Relaxed point defects in InGaAuAgO4 (Pmma)

Each is one defect in a periodic cell, named by the atoms that it adds and removes. Nearby atoms may have rearranged, and its site needn't be the most stable one. Unless it was free, the lattice is the bulk crystal's, which may come from another functional.

One Ag vacancy (Ag11Au12Ga12In12O48, charge -1), relaxed in r2SCAN:
95
Lattice="0 0 10.8967 0 -9.485 5.4484 12.4233 0 0" pbc="T T T"
In 0.002 -0.002 0.006
O 7.211 -1.587 1.044
Ag 9.319 -1.582 0.97
O 11.427 -1.591 1.041
O 1.053 -3.17 1.92
Au 3.107 -3.174 1.875
O 5.161 -3.168 1.922
O 1.06 -0.019 1.918
O 5.154 -0.016 1.919
Ga 0 -1.585 2.722
Ga 6.214 -1.582 2.724
O 7.271 -3.174 3.508
Au 9.318 -3.181 3.539
O 11.365 -3.178 3.504
O 7.269 -0.027 3.525
O 11.365 -0.031 3.521
Au 9.317 -0.03 3.566
O 0.984 -4.741 4.403
O 5.228 -4.738 4.406
O 1 -1.603 4.39
Ag 3.106 -1.626 4.447
O 5.211 -1.599 4.392
Ag 3.106 -4.736 4.517
In 6.224 -3.151 5.444
In 12.411 -3.156 5.442
In 6.211 -9.484 5.455
In 0.003 -6.326 5.453
In 6.211 -6.322 5.455
Ag 9.319 -4.737 6.415
Ag 9.318 -1.528 6.399
O 7.196 -7.902 6.519
Ag 9.318 -7.901 6.466
O 11.439 -7.905 6.516
O 7.211 -4.733 6.491
O 11.426 -4.737 6.489
O 11.443 -1.553 6.477
O 7.193 -1.549 6.48
Au 3.106 -9.483 7.343
Au 3.108 -6.322 7.339
Au 3.107 -3.145 7.319
O 1.061 -6.307 7.367
O 5.155 -6.303 7.368
O 1.053 -3.153 7.366
O 5.16 -3.151 7.369
O 1.061 -0.001 7.4
Au 3.106 0 7.394
Ga 0.034 -7.909 8.195
Ga 6.179 -7.905 8.199
Ga 0.001 -4.744 8.167
Ga 6.213 -4.74 8.171
Ga 0.002 -1.575 8.166
Ga 6.211 -1.572 8.169
O 7.271 -6.295 8.97
Au 9.318 -6.303 9.014
O 11.366 -6.299 8.966
O 7.272 -3.15 8.956
Au 9.318 -3.156 8.986
O 11.365 -3.155 8.953
Au 9.318 -0.001 9.012
O 11.363 -0.001 8.976
O 1.012 -7.907 9.824
O 5.198 -7.903 9.828
O 1.001 -4.724 9.836
O 5.213 -4.721 9.84
Ag 3.106 -4.694 9.886
O 0.984 -1.586 9.852
O 5.228 -1.583 9.854
Ag 3.106 -1.591 9.954
In 0.074 -9.463 10.879
In 6.135 -9.458 10.883
In 0.076 -6.349 10.878
In 6.139 -6.348 10.881
In 6.225 -3.168 10.894
In 12.413 -3.172 10.891
Ag 9.318 -4.791 11.847
O 7.197 -7.903 11.947
Ag 9.318 -7.904 11.858
O 11.44 -7.905 11.945
O 7.193 -4.772 11.927
O 11.444 -4.775 11.925
O 1.061 -6.327 12.849
Au 3.107 -6.322 12.835
O 5.15 -9.484 12.851
O 5.152 -6.323 12.85
Ga 6.219 -7.903 13.623
Ga 12.417 -7.906 13.622
Ga 0.004 -4.755 13.613
Ga 6.21 -4.752 13.616
O 7.274 -9.484 14.427
O 7.274 -6.324 14.426
O 11.363 -6.328 14.423
Au 9.318 -6.332 14.461
O 0.985 -7.906 15.303
O 5.228 -7.903 15.305
Ag 3.107 -7.908 15.42

One Ga vacancy (Ag12Au12Ga11In12O48, charge -3), loosely relaxed in r2SCAN:
95
Lattice="0 0 10.8967 0 -9.485 5.4484 12.4233 0 0" pbc="T T T"
In 6.203 0.001 0.003
O 7.196 -1.584 1.043
Ag 9.31 -1.593 0.973
O 11.387 -1.643 1.039
O 1.15 -0.338 1.804
O 1.056 -3.25 1.932
Au 3.094 -3.218 1.896
O 5.162 -3.169 1.931
Au 3.119 -0.117 1.855
O 5.175 0.001 1.933
Ga 6.212 -4.744 2.725
Ga 0 -1.601 2.721
Ga 6.212 -1.576 2.725
O 11.368 -3.254 3.512
O 7.261 -3.17 3.519
O 7.247 -0.001 3.519
Au 9.33 -3.225 3.55
O 11.27 -0.347 3.645
Au 9.301 -0.125 3.599
O 0.972 -4.777 4.409
O 5.215 -4.743 4.404
O 1.036 -1.643 4.404
O 5.227 -1.586 4.408
Ag 3.075 -4.776 4.507
Ag 3.114 -1.6 4.48
In 0 -3.162 5.445
In 6.212 -3.162 5.449
In 6.219 0 5.448
In 12.401 -9.456 5.54
In 12.399 -6.352 5.538
In 6.203 -6.324 5.451
O 11.281 -7.904 6.279
Ag 9.282 -7.9 6.442
Ag 9.309 -4.721 6.413
Ag 9.348 -1.55 6.387
O 7.189 -7.904 6.497
O 7.196 -4.739 6.491
O 11.387 -4.68 6.486
O 7.209 -1.581 6.495
O 11.452 -1.545 6.481
O 1.152 -5.975 7.244
Au 3.119 -6.193 7.29
Au 3.095 -3.107 7.336
O 5.174 -6.322 7.381
O 5.163 -3.154 7.379
O 1.058 -3.066 7.377
Ga 6.212 -7.903 8.173
Ga 0.001 -4.721 8.168
Ga 6.213 -4.748 8.174
Ga 6.213 -1.581 8.174
Ga 0.002 -1.528 8.169
O 7.251 -6.324 8.966
Au 9.307 -6.2 9.044
O 7.263 -3.155 8.968
Au 9.331 -3.111 9.002
O 11.37 -3.071 8.959
O 7.26 0 8.973
O 11.276 -5.983 9.086
Ag 3.142 -7.906 9.902
O 5.235 -7.903 9.85
O 1.037 -4.68 9.851
Ag 3.115 -4.727 9.919
O 5.228 -4.739 9.856
O 5.215 -1.581 9.853
O 0.974 -1.545 9.859
Ag 3.076 -1.555 9.961
O 1.143 -7.905 10.056
In 0.025 -9.454 10.8
In 0.024 -6.355 10.798
In 6.222 -6.324 10.896
In 0.001 -3.161 10.894
In 6.212 -3.162 10.898
Ag 9.336 -7.91 11.84
Ag 9.349 -4.77 11.829
O 7.207 -7.905 11.945
O 11.426 -7.904 11.933
O 11.452 -4.778 11.926
O 7.21 -4.742 11.943
O 1.06 -9.466 12.829
Au 3.098 -9.469 12.802
O 5.165 -9.483 12.825
O 1.061 -6.337 12.827
Au 3.098 -6.334 12.795
O 5.165 -6.324 12.823
Ga 0 -7.903 13.618
Ga 6.212 -7.904 13.622
Ga 0 -4.794 13.618
Au 9.327 -9.474 14.443
O 11.364 -9.47 14.409
O 7.26 -6.326 14.419
Au 9.326 -6.338 14.435
O 11.364 -6.341 14.405
O 0.997 -7.903 15.302
O 5.217 -7.904 15.299
Ag 3.087 -7.9 15.4

One Ga vacancy (Ag12Au12Ga11In12O48, charge -2, atomic moments summing to 1 μB), loosely relaxed in r2SCAN:
95
Lattice="0 0 10.8967 0 -9.485 5.4484 12.4233 0 0" pbc="T T T"
In 6.202 -0.001 0.003
O 7.198 -1.583 1.044
Ag 9.309 -1.606 0.968
O 11.385 -1.641 1.038
O 1.151 -0.336 1.804
O 1.056 -3.251 1.932
Au 3.094 -3.222 1.897
O 5.161 -3.171 1.933
Au 3.12 -0.112 1.855
Ga 6.211 -4.744 2.726
Ga 0.005 -1.604 2.716
Ga 6.208 -1.577 2.724
O 11.364 -3.256 3.512
O 7.265 -3.168 3.521
Au 9.33 -3.224 3.546
O 7.25 -0.003 3.52
O 11.27 -0.352 3.642
Au 9.303 -0.151 3.582
O 0.975 -4.776 4.409
O 5.212 -4.744 4.406
O 1.039 -1.64 4.403
O 5.222 -1.587 4.408
Ag 3.076 -4.781 4.499
Ag 3.113 -1.609 4.469
In 0 -3.162 5.444
In 6.219 -0.002 5.449
In 12.404 -9.461 5.538
In 6.204 -6.322 5.451
In 12.401 -6.348 5.536
In 6.212 -3.162 5.45
O 11.272 -7.904 6.275
Ag 9.31 -4.712 6.425
Ag 9.347 -1.545 6.395
O 7.199 -7.903 6.5
Ag 9.286 -7.905 6.457
O 7.201 -4.738 6.493
O 11.384 -4.683 6.485
O 7.212 -1.58 6.494
O 11.449 -1.546 6.48
O 1.152 -5.97 7.246
Au 3.118 -6.173 7.307
Au 3.095 -3.106 7.339
O 5.176 -9.481 7.381
O 5.172 -6.32 7.381
O 5.159 -3.156 7.379
O 1.061 -3.065 7.375
Ga 6.212 -7.903 8.174
Ga 6.217 -4.747 8.178
Ga 12.419 -4.718 8.171
Ga 6.214 -1.581 8.175
Ga 0 -1.528 8.17
O 7.25 -6.327 8.967
Au 9.306 -6.204 9.041
O 7.264 -3.153 8.969
Au 9.33 -3.108 9.001
O 11.369 -3.07 8.958
O 11.275 -5.987 9.084
O 5.225 -7.905 9.849
Ag 3.138 -7.901 9.887
O 1.039 -4.681 9.851
Ag 3.115 -4.713 9.923
O 5.226 -4.74 9.857
O 5.213 -1.581 9.852
O 0.978 -1.545 9.857
Ag 3.078 -1.553 9.955
O 1.152 -7.904 10.058
In 0.022 -9.458 10.8
In 0.021 -6.349 10.798
In 6.223 -6.322 10.898
In 0.001 -3.161 10.893
In 6.212 -3.162 10.899
Ag 9.348 -4.773 11.835
O 7.211 -7.905 11.944
Ag 9.336 -7.911 11.859
O 11.423 -7.905 11.925
O 11.449 -4.778 11.927
O 7.213 -4.742 11.945
O 1.061 -9.466 12.825
Au 3.097 -9.471 12.792
O 5.161 -9.483 12.823
O 1.06 -6.341 12.826
Au 3.097 -6.335 12.792
O 5.163 -6.328 12.824
Ga 0 -7.903 13.617
Ga 6.212 -7.904 13.623
Ga 0.001 -4.794 13.616
O 7.261 -9.481 14.422
Au 9.327 -9.472 14.445
O 11.365 -9.466 14.408
O 7.263 -6.326 14.422
Au 9.327 -6.337 14.447
O 11.363 -6.341 14.407
O 1 -7.903 15.309
O 5.213 -7.904 15.301
Ag 3.088 -7.899 15.38

One Au vacancy (Ag12Au11Ga12In12O48, charge -1), loosely relaxed in r2SCAN:
95
Lattice="0 0 10.8967 0 -9.485 5.4484 12.4233 0 0" pbc="T T T"
In 0.065 -0.002 0.049
In 6.147 -0.002 0.053
O 7.222 -1.604 1.032
Ag 9.318 -1.581 0.972
O 11.415 -1.603 1.03
O 1.064 -3.165 1.921
Au 3.107 -3.155 1.884
O 5.15 -3.168 1.924
O 1.01 -0.001 1.954
O 5.203 -0.001 1.957
Ga 0.005 -4.73 2.718
Ga 6.211 -4.732 2.722
Ga 0.041 -1.526 2.699
Ga 6.172 -1.527 2.701
O 7.262 -3.15 3.514
O 11.376 -3.15 3.511
Au 9.319 -3.16 3.554
O 7.287 -0.004 3.574
Au 9.318 -0.009 3.613
O 11.349 -0.003 3.572
O 0.991 -4.743 4.401
O 5.225 -4.743 4.405
O 1.007 -1.584 4.411
Ag 3.108 -1.572 4.427
O 5.207 -1.586 4.413
Ag 3.108 -4.735 4.488
In 6.22 -6.326 5.45
In 12.419 -6.323 5.448
In 6.22 -3.155 5.444
In 12.419 -3.156 5.441
In 0.015 -0.001 5.454
In 6.198 -0.002 5.457
Ag 9.32 -7.908 6.418
Ag 9.319 -4.746 6.419
Ag 9.319 -1.566 6.421
O 7.223 -7.888 6.482
O 11.416 -7.886 6.478
O 7.207 -4.738 6.494
O 11.431 -4.737 6.49
O 7.204 -1.578 6.507
O 11.435 -1.578 6.504
Au 3.108 -6.335 7.322
Au 3.107 -3.171 7.314
Au 3.108 0 7.344
O 1.064 -6.319 7.367
O 5.15 -6.32 7.368
O 1.057 -3.164 7.371
O 5.158 -3.166 7.373
O 5.158 0 7.388
Ga 0.037 -7.963 8.149
Ga 6.176 -7.964 8.153
Ga 0.004 -4.757 8.165
Ga 6.209 -4.759 8.169
Ga 6.218 -1.582 8.184
Ga 12.419 -1.581 8.181
O 7.261 -6.343 8.962
Au 9.318 -6.341 9.001
O 11.375 -6.341 8.959
O 7.268 -3.172 8.965
Au 9.318 -3.175 8.994
O 11.368 -3.172 8.961
O 7.259 -0.003 9.004
Au 9.318 -0.007 9.026
O 11.378 -0.001 8.999
O 0.988 -4.745 9.848
O 1.001 -1.592 9.844
O 5.212 -1.594 9.847
O 1.005 -7.903 9.858
Ag 3.106 -7.924 9.868
O 5.207 -7.905 9.861
Ag 3.106 -4.759 9.929
O 5.223 -4.746 9.851
Ag 3.106 -1.642 9.864
In 6.215 -6.333 10.893
In 12.421 -6.331 10.89
In 6.218 -3.165 10.899
In 12.418 -3.164 10.895
Ag 9.318 -7.921 11.869
O 7.206 -4.752 11.942
O 11.432 -4.751 11.939
Ag 9.319 -4.742 11.866
O 7.203 -7.91 11.956
O 11.434 -7.908 11.953
O 1.057 -9.484 12.834
O 1.057 -6.321 12.823
Au 3.108 -6.319 12.775
O 5.158 -6.322 12.826
Ga 6.219 -7.908 13.635
Ga 12.419 -7.906 13.63
O 7.27 -6.319 14.414
Au 9.319 -6.325 14.444
O 11.369 -6.318 14.411
O 1.003 -7.896 15.295
Ag 3.108 -7.856 15.32
O 5.209 -7.897 15.298

One In vacancy (Ag12Au12Ga12In11O48, charge -3), loosely relaxed in r2SCAN:
95
Lattice="0 0 10.8967 0 -9.485 5.4484 12.4233 0 0" pbc="T T T"
O 7.214 -1.578 1.043
Ag 9.343 -1.552 0.999
O 11.37 -1.638 1.144
Au 3.106 -3.153 1.911
O 5.169 -3.158 1.931
O 1.078 -3.164 1.951
O 1.097 -0.001 2.083
Ga 6.213 -4.739 2.724
Ga 6.212 -1.575 2.721
Ga 0.018 -1.519 2.669
O 7.262 -3.162 3.524
Au 9.328 -3.181 3.582
O 11.359 -3.208 3.555
O 11.342 -0.004 3.577
O 0.979 -4.797 4.412
O 5.215 -4.741 4.405
O 0.975 -1.612 4.411
O 5.22 -1.58 4.403
Ag 3.079 -4.789 4.488
Ag 3.082 -1.591 4.496
In 6.215 -9.482 5.448
In 0 -6.496 5.446
In 6.213 -6.323 5.448
In -0.001 -3.208 5.447
In 6.211 -3.159 5.449
In 0.001 -0.001 5.447
Ag 9.343 -7.925 6.448
Ag 9.344 -4.78 6.409
Ag 9.342 -1.585 6.401
O 7.214 -7.901 6.492
O 11.444 -4.797 6.481
O 7.208 -4.74 6.492
O 7.205 -1.58 6.494
O 11.448 -1.61 6.48
O 11.37 -7.849 6.592
O 1.064 -3.201 7.339
Au 3.095 -3.174 7.315
Au 3.089 -9.479 7.407
O 5.168 -9.483 7.374
O 1.078 -6.32 7.397
Au 3.105 -6.313 7.357
O 5.168 -6.32 7.378
O 5.161 -3.159 7.374
Ga 0.017 -7.97 8.116
Ga 6.21 -7.905 8.169
Ga 6.212 -4.739 8.173
Ga 12.422 -4.745 8.17
Ga 6.214 -1.575 8.176
Ga 12.411 -1.521 8.22
O 11.331 -0.005 8.81
O 11.348 -3.167 8.944
O 7.258 -9.483 8.973
Au 9.316 -9.484 9.041
O 7.262 -6.32 8.971
Au 9.328 -6.299 9.028
O 11.358 -6.285 9.003
O 7.256 -3.16 8.967
Au 9.319 -3.161 8.988
O 1.057 -1.639 9.747
O 0.975 -7.877 9.858
Ag 3.081 -7.897 9.939
O 5.219 -7.9 9.851
O 0.978 -4.69 9.859
Ag 3.079 -4.699 9.934
O 5.215 -4.739 9.853
Ag 3.084 -1.552 9.897
O 5.213 -1.577 9.854
In 6.213 -9.483 10.897
In 0 -6.28 10.894
In 6.212 -6.321 10.896
In 6.211 -3.156 10.897
In 0.003 -2.991 10.896
Ag 9.343 -7.887 11.848
O 7.205 -7.899 11.941
O 11.451 -7.876 11.931
O 7.209 -4.738 11.94
Ag 9.345 -4.69 11.855
O 11.445 -4.69 11.929
O 1.085 -9.482 12.763
Au 3.11 -9.475 12.751
O 5.168 -9.481 12.82
O 1.067 -6.277 12.784
Au 3.097 -6.292 12.762
O 5.163 -6.318 12.822
Ga 6.215 -7.904 13.624
Ga 0.002 -4.745 13.618
Ga 12.408 -7.972 13.673
O 7.259 -9.483 14.42
Au 9.339 -9.482 14.38
O 7.256 -6.321 14.415
Au 9.319 -6.319 14.433
O 11.347 -6.325 14.391
O 1.058 -7.846 15.195
Ag 3.085 -7.929 15.345
O 5.213 -7.902 15.302

One In vacancy (Ag12Au12Ga12In11O48, charge -2, atomic moments summing to 1 μB), loosely relaxed in r2SCAN:
95
Lattice="0 0 10.8967 0 -9.485 5.4484 12.4233 0 0" pbc="T T T"
O 7.223 -1.573 1.043
Ag 9.347 -1.574 1.039
O 11.369 -1.63 1.139
O 1.078 -3.158 1.947
O 5.166 -3.151 1.929
Au 3.105 -3.146 1.898
O 1.099 0 2.071
Ga 6.213 -4.735 2.724
Ga 6.213 -1.57 2.722
Ga 0.024 -1.516 2.671
O 7.267 -3.161 3.521
O 11.359 -3.212 3.55
Au 9.331 -3.207 3.571
Au 9.318 -0.01 3.59
O 11.344 -0.006 3.572
O 0.984 -4.8 4.411
O 5.213 -4.74 4.404
O 0.979 -1.612 4.411
O 5.218 -1.579 4.402
Ag 3.081 -4.769 4.477
Ag 3.084 -1.588 4.491
In 6.213 -9.479 5.448
In 0.001 -6.491 5.447
In 6.212 -6.32 5.449
In 0.001 -3.208 5.447
In 6.211 -3.157 5.449
In 0.001 -0.001 5.447
Ag 9.343 -4.772 6.418
Ag 9.34 -1.587 6.4
O 7.223 -7.899 6.492
Ag 9.345 -7.914 6.495
O 11.44 -4.798 6.48
O 7.212 -4.738 6.491
O 7.205 -1.577 6.493
O 11.447 -1.61 6.48
O 11.366 -7.856 6.588
O 1.064 -3.205 7.342
Au 3.094 -3.194 7.319
Au 3.089 -9.482 7.405
O 5.167 -9.48 7.372
O 1.077 -6.326 7.394
Au 3.105 -6.334 7.353
O 5.167 -6.321 7.377
O 5.158 -3.16 7.374
Ga 0.021 -7.97 8.12
Ga 6.213 -7.901 8.171
Ga 0 -4.745 8.171
Ga 6.212 -4.735 8.173
Ga 6.212 -1.572 8.174
Ga 12.405 -1.52 8.217
O 11.327 -0.004 8.822
O 11.348 -3.161 8.946
Au 9.337 -0.007 8.938
O 7.261 -9.481 8.973
O 7.265 -6.312 8.97
Au 9.329 -6.294 9.025
O 11.36 -6.281 8.999
O 7.258 -3.15 8.969
Au 9.32 -3.155 8.99
O 1.059 -1.633 9.752
O 0.977 -7.879 9.859
Ag 3.085 -7.898 9.942
O 5.22 -7.897 9.852
O 0.984 -4.691 9.861
Ag 3.081 -4.712 9.925
O 5.212 -4.735 9.854
Ag 3.079 -1.565 9.851
O 5.202 -1.574 9.853
In 6.213 -9.48 10.897
In 0 -6.281 10.894
In 6.213 -6.316 10.896
In 6.212 -3.152 10.896
In 0.001 -2.998 10.893
O 7.207 -7.894 11.943
Ag 9.341 -7.897 11.853
O 11.447 -7.876 11.932
O 7.212 -4.733 11.941
Ag 9.344 -4.715 11.866
O 11.442 -4.689 11.929
O 1.082 -9.481 12.768
Au 3.108 -9.477 12.752
O 5.164 -9.476 12.821
O 1.067 -6.275 12.791
Au 3.096 -6.283 12.771
O 5.159 -6.311 12.825
Ga 6.213 -7.902 13.623
Ga 0.002 -4.745 13.618
Ga 12.402 -7.973 13.671
O 7.259 -9.478 14.421
O 7.259 -6.32 14.416
Au 9.32 -6.344 14.444
O 11.346 -6.33 14.394
O 1.057 -7.859 15.203
Ag 3.08 -7.909 15.304
O 5.204 -7.9 15.302

One interstitial O atom (Ag12Au12Ga12In12O49, charge -2), loosely relaxed in r2SCAN:
97
Lattice="0 0 10.8967 0 -9.485 5.4484 12.4233 0 0" pbc="T T T"
Ag 9.337 -1.534 0.941
O 11.435 -1.518 0.978
O 7.214 -1.604 1.083
O 1.003 -3.246 1.917
Au 3.056 -3.217 1.897
O 5.13 -3.176 1.962
Au 3.16 -0.24 2.029
O 5.2 -0.018 1.959
O 1.106 -0.364 2.093
Ga 12.332 -1.684 2.742
Ga 6.179 -4.753 2.757
Ga 6.188 -1.589 2.759
O 11.318 -3.254 3.493
O 7.228 -3.174 3.548
Au 9.278 -3.22 3.556
O 11.251 -0.26 3.559
Au 9.264 -0.113 3.606
O 7.226 -0.013 3.576
O 1.004 -4.756 4.348
O 5.218 -4.767 4.449
O 0.956 -1.687 4.448
O 5.192 -1.604 4.442
Ag 3.105 -4.754 4.456
Ag 3.06 -1.663 4.561
In 12.358 -0.028 5.323
In 0.261 -9.411 5.447
In 0.257 -6.393 5.446
In 12.363 -3.209 5.445
In 6.254 -9.481 5.489
In 6.256 -6.334 5.488
In 6.189 -3.169 5.487
In 6.153 -0.007 5.482
O 1.801 -7.905 6.284
Ag 9.337 -4.784 6.389
O 11.434 -4.801 6.429
Ag 9.273 -1.568 6.409
O 7.271 -7.908 6.549
O 7.214 -4.726 6.532
O 7.165 -1.574 6.526
O 11.359 -1.585 6.463
Ag 9.467 -7.902 6.624
O 11.603 -7.902 6.562
O 1.003 -0.017 7.215
Au 3.056 -3.112 7.339
O 5.203 -6.311 7.408
O 5.13 -3.152 7.409
O 1.002 -3.074 7.364
O 5.115 0.001 7.414
Au 3.164 -6.086 7.467
O 1.109 -5.952 7.536
Ga 0.65 -7.902 7.848
Ga 12.39 -1.519 8.126
Ga 6.226 -7.909 8.21
Ga 6.191 -4.74 8.21
Ga 12.332 -4.637 8.193
Ga 6.18 -1.577 8.205
O 11.319 -3.067 8.944
O 7.227 -6.321 9.026
O 11.253 -6.066 9.004
O 7.229 -3.156 8.997
Au 9.279 -3.11 9.004
O 7.258 -0.007 8.987
Au 9.318 -0.001 9.009
Au 9.266 -6.213 9.06
O 0.954 -7.902 9.717
O 1.008 -1.564 9.798
O 5.192 -7.908 9.871
O 5.192 -4.726 9.89
O 0.955 -4.636 9.895
Ag 3.108 -1.575 9.909
O 5.218 -1.563 9.896
Ag 3.076 -7.921 9.961
Ag 3.059 -4.668 10.007
In 12.357 -6.294 10.771
In 6.152 -6.323 10.931
In 6.188 -3.16 10.935
In 12.366 -3.112 10.894
Ag 9.262 -7.908 11.821
O 11.372 -7.903 11.814
Ag 9.271 -4.752 11.858
O 11.356 -4.734 11.909
O 7.151 -7.908 11.969
O 7.164 -4.754 11.974
Au 3.049 -9.48 12.737
O 1.003 -6.3 12.662
Au 3.049 -6.321 12.728
O 5.114 -6.328 12.862
Ga 12.305 -7.903 13.48
Ga 12.388 -4.803 13.572
Ga 6.189 -7.91 13.654
O 11.348 -9.48 14.392
O 7.257 -6.326 14.431
O 11.346 -6.328 14.386
Au 9.316 -6.326 14.451
O 0.97 -7.901 14.932
Ag 3.111 -7.889 15.25
O 5.253 -7.907 15.344

One interstitial Ag atom (Ag13Au12Ga12In12O48, charge +1), loosely relaxed in r2SCAN:
97
Lattice="0 0 10.8967 0 -9.485 5.4484 12.4233 0 0" pbc="T T T"
In 12.406 -0.004 0.025
O 7.23 -1.579 1.051
O 11.388 -1.588 1.074
Au 3.099 -3.169 1.904
O 5.158 -3.164 1.928
O 1.035 -0.001 1.947
Au 3.095 0 1.898
O 5.157 0 1.929
O 1.043 -3.171 1.955
Ga 12.412 -4.749 2.748
Ga 6.22 -1.582 2.722
Ga 12.4 -1.584 2.74
O 7.269 -3.174 3.527
O 11.349 -3.175 3.549
O 7.274 -0.004 3.536
Au 9.309 -3.183 3.594
Au 9.311 -0.013 3.616
O 11.347 -0.007 3.556
O 0.982 -4.753 4.421
O 5.214 -4.749 4.397
O 0.983 -1.584 4.41
O 5.213 -1.582 4.391
Ag 3.098 -4.76 4.485
Ag 3.098 -1.585 4.467
In 6.182 -9.484 5.45
In 6.179 -3.159 5.446
In 6.185 -0.002 5.447
In 0.002 -6.327 5.475
In 6.196 -6.323 5.451
In 0.019 -3.16 5.467
In 0.014 -0.003 5.467
Ag 9.248 -9.454 6.336
Ag 9.322 -6.869 6.318
Ag 9.311 -4.23 6.361
Ag 9.309 -1.448 6.407
O 7.232 -7.907 6.501
O 11.384 -7.907 6.524
O 7.208 -4.728 6.493
O 11.413 -4.73 6.515
O 7.206 -1.576 6.49
O 11.413 -1.578 6.508
O 1.04 -6.318 7.401
Au 3.098 -6.318 7.352
O 5.157 -6.319 7.377
O 1.044 -3.152 7.403
Au 3.096 -3.155 7.356
O 5.149 -3.152 7.379
O 1.044 0 7.4
Au 3.096 -0.001 7.359
Ga 6.221 -7.903 8.169
Ga 12.398 -7.907 8.189
Ga 6.204 -4.738 8.169
Ga 12.41 -4.741 8.195
Ga 6.197 -1.579 8.17
Ga 12.416 -1.58 8.191
O 7.269 -6.316 8.976
Au 9.309 -6.318 9.047
O 11.349 -6.319 8.999
O 7.268 -3.153 8.966
Au 9.309 -3.158 8.986
O 11.349 -3.156 8.989
Au 9.303 -0.002 8.967
O 11.342 -0.001 8.98
O 5.215 -7.904 9.839
O 5.214 -4.737 9.844
O 0.983 -7.907 9.859
Ag 3.099 -7.907 9.916
O 0.983 -4.738 9.867
Ag 3.099 -4.733 9.93
O 0.974 -1.577 9.871
Ag 3.093 -1.578 9.942
O 5.214 -1.582 9.851
In 0.02 -6.329 10.916
In 6.18 -6.324 10.896
In 0.007 -3.163 10.922
In 6.198 -3.165 10.899
Ag 9.312 -5.199 11.833
Ag 9.323 -2.567 11.768
Ag 9.309 -8.014 11.86
O 7.204 -7.908 11.939
O 7.208 -4.757 11.941
O 11.413 -7.911 11.957
O 11.417 -4.76 11.962
O 5.148 -9.484 12.826
Au 3.096 -6.333 12.807
O 5.148 -6.331 12.828
O 1.045 -6.335 12.854
Ga 6.195 -7.905 13.619
Ga 12.415 -7.91 13.64
Ga 6.202 -4.746 13.617
O 7.263 -9.483 14.412
O 7.268 -6.331 14.415
Au 9.308 -6.336 14.443
O 11.348 -6.334 14.438
O 0.971 -7.913 15.322
O 5.212 -7.903 15.3
Ag 3.091 -7.913 15.393

One interstitial Ga atom (Ag12Au12Ga13In12O48, charge +3), loosely relaxed in r2SCAN:
97
Lattice="0 0 10.8967 0 -9.485 5.4484 12.4233 0 0" pbc="T T T"
O 7.196 -1.587 1.038
O 11.394 -1.625 1.072
Ag 9.236 -1.983 1.176
O 5.173 -3.169 1.919
O 1.067 -3.131 1.932
Au 3.128 -3.147 1.888
Ga 0.03 -4.756 2.746
Ga 0.002 -1.605 2.74
Ga 6.227 -1.594 2.722
O 7.302 -3.18 3.522
O 7.304 -0.004 3.498
Au 9.347 -0.003 3.495
O 11.392 -3.193 3.551
Au 9.343 -3.243 3.654
O 1.032 -4.759 4.414
O 5.239 -4.747 4.383
O 1.025 -1.563 4.385
O 5.236 -1.582 4.388
Ag 3.141 -4.699 4.462
Ag 3.135 -1.579 4.487
In 6.232 -6.312 5.434
In 6.233 -3.168 5.435
In 6.24 -0.002 5.43
In 10.71 -9.469 5.48
In 0.038 -6.315 5.473
In 0.054 -3.158 5.463
Ag 9.341 -1.6 6.319
Ag 9.352 -4.619 6.442
O 7.199 -7.905 6.488
O 11.397 -7.84 6.531
O 7.245 -4.745 6.485
O 11.467 -4.727 6.521
O 7.243 -1.583 6.469
O 11.45 -1.574 6.482
Ag 9.236 -7.496 6.645
O 1.078 -9.478 7.283
Au 3.133 -6.332 7.341
Au 3.14 -3.183 7.303
O 5.168 -0.001 7.35
Au 3.17 -9.478 7.385
O 5.183 -9.484 7.371
O 1.073 -6.341 7.385
O 5.177 -6.318 7.369
O 5.183 -3.168 7.357
O 1.09 -3.133 7.41
Ga 6.233 -1.596 8.14
Ga 0.008 -7.869 8.191
Ga 6.229 -7.895 8.17
Ga 0.029 -4.722 8.194
Ga 6.247 -4.743 8.161
Ga 0.024 -1.568 8.166
Au 9.269 -0.009 8.764
O 11.41 -9.483 8.909
O 7.268 -0.008 8.907
O 11.354 -0.004 8.898
O 7.303 -6.311 8.973
O 11.392 -6.288 9.002
O 7.306 -3.158 8.958
Au 9.35 -3.118 9.02
O 11.416 -3.091 9.005
Au 9.343 -6.239 9.113
O 1.026 -7.916 9.836
O 5.237 -7.908 9.837
O 5.239 -4.744 9.832
Ag 3.185 -1.784 9.773
O 5.266 -1.579 9.829
Ag 3.137 -7.907 9.94
Ag 3.138 -4.787 9.917
O 1.027 -4.718 9.865
O 1.026 -1.5 9.928
In 0.02 -9.482 10.89
In 0.054 -6.321 10.913
In 6.232 -6.322 10.884
In 0.027 -3.164 10.919
In 6.226 -3.178 10.882
Ga 1.496 -0.006 10.894
In 6.247 -0.003 10.876
Ag 9.343 -7.878 11.775
O 7.243 -7.906 11.919
O 11.453 -7.904 11.933
Ag 9.349 -4.862 11.903
O 7.245 -4.743 11.934
O 11.462 -4.752 11.972
Au 3.129 -9.481 12.792
Au 3.14 -6.301 12.759
O 5.184 -6.32 12.808
O 1.071 -9.481 12.862
O 1.09 -6.342 12.861
Ga 0.026 -7.914 13.617
Ga 6.235 -7.896 13.588
Ga 6.247 -4.748 13.609
O 7.311 -6.333 14.408
Au 9.355 -6.371 14.477
O 11.42 -6.393 14.46
Ag 3.19 -7.701 15.238
O 5.271 -7.91 15.278
O 1.027 -7.99 15.383
